Relaxed structures from a DFT study of La on W's site in free-standing monolayer 2H-WSe2

They can include metastable forms and reference structures, such as a clean host or a free molecule. Learned potentials proposed many of the starting structures, and made any amorphous part.

A slab (LaSe72W35, charge -2, net moment 1 μB), relaxed in rev-vdW-DF2:
108
Lattice="19.8263 0 0 -9.9132 17.1701 0 0 0 19" pbc="T T F"
Se 0.001 2.215 7.733
Se -7.995 16.063 7.732
Se 7.996 16.062 7.734
Se 6.616 1.909 7.824
Se 9.914 1.909 7.823
Se 13.212 1.908 7.824
Se 4.961 4.775 7.824
Se 8.263 4.77 7.824
Se 11.565 4.77 7.824
Se 14.866 4.774 7.824
Se -1.679 4.88 7.808
Se 1.68 4.878 7.809
Se 6.61 7.63 7.823
Se 9.914 7.629 7.824
Se 13.217 7.63 7.823
Se -3.308 7.663 7.813
Se 0.001 7.675 7.815
Se 3.309 7.663 7.812
Se -4.931 10.473 7.813
Se -1.643 10.498 7.815
Se 1.644 10.498 7.815
Se 4.932 10.473 7.813
Se 8.259 10.486 7.824
Se 11.568 10.486 7.825
Se -6.528 13.277 7.809
Se -3.266 13.333 7.816
Se 0 13.344 7.815
Se 3.267 13.332 7.816
Se 6.528 13.276 7.81
Se -4.848 16.185 7.809
Se -1.622 16.204 7.813
Se 1.623 16.204 7.813
Se 4.848 16.184 7.809
Se 3.292 1.9 7.855
Se 16.537 1.899 7.856
Se 9.914 13.369 7.855
La 0.002 -0.002 9.498
W 4.96 2.863 9.502
W 8.265 2.863 9.503
W 11.563 2.862 9.503
W 14.868 2.863 9.503
W -1.673 3.013 9.501
W 1.677 3.011 9.501
W 6.612 5.725 9.503
W 9.914 5.723 9.504
W 13.216 5.725 9.503
W -3.323 5.782 9.503
W 0 5.791 9.502
W 3.324 5.783 9.503
W -4.951 8.588 9.504
W -1.654 8.608 9.503
W 1.655 8.608 9.504
W 4.952 8.588 9.504
W 8.261 8.581 9.503
W 11.567 8.581 9.504
W -6.566 11.401 9.503
W -3.285 11.433 9.503
W 0 11.447 9.504
W 3.286 11.433 9.504
W 6.567 11.4 9.503
W 9.914 11.443 9.503
W -8.143 14.213 9.501
W 8.144 14.213 9.502
W -4.898 14.275 9.502
W -1.63 14.298 9.503
W 1.631 14.298 9.504
W 4.898 14.275 9.503
W -6.467 17.116 9.501
W 6.467 17.113 9.502
W -3.243 17.157 9.503
W 0 17.164 9.504
W 3.244 17.157 9.503
Se 3.291 1.899 11.148
Se 16.538 1.899 11.147
Se 9.914 13.37 11.149
Se 6.615 1.909 11.181
Se 9.914 1.909 11.184
Se 13.212 1.909 11.182
Se 4.961 4.774 11.181
Se 8.263 4.77 11.183
Se 11.565 4.77 11.183
Se 14.867 4.774 11.182
Se -1.678 4.878 11.196
Se 1.679 4.877 11.195
Se 6.61 7.63 11.183
Se 9.914 7.629 11.184
Se 13.217 7.63 11.184
Se -3.308 7.662 11.194
Se 0.001 7.674 11.191
Se 3.309 7.662 11.194
Se -4.931 10.474 11.194
Se -1.643 10.498 11.193
Se 1.644 10.498 11.193
Se 4.932 10.473 11.194
Se 8.259 10.487 11.182
Se 11.568 10.487 11.182
Se -6.528 13.278 11.195
Se -3.267 13.333 11.19
Se 0 13.344 11.193
Se 3.268 13.333 11.191
Se 6.529 13.277 11.196
Se -4.85 16.185 11.195
Se -1.623 16.204 11.194
Se 1.623 16.204 11.194
Se 4.849 16.185 11.196
Se 0.001 2.212 11.266
Se -7.996 16.064 11.268
Se 7.998 16.063 11.267
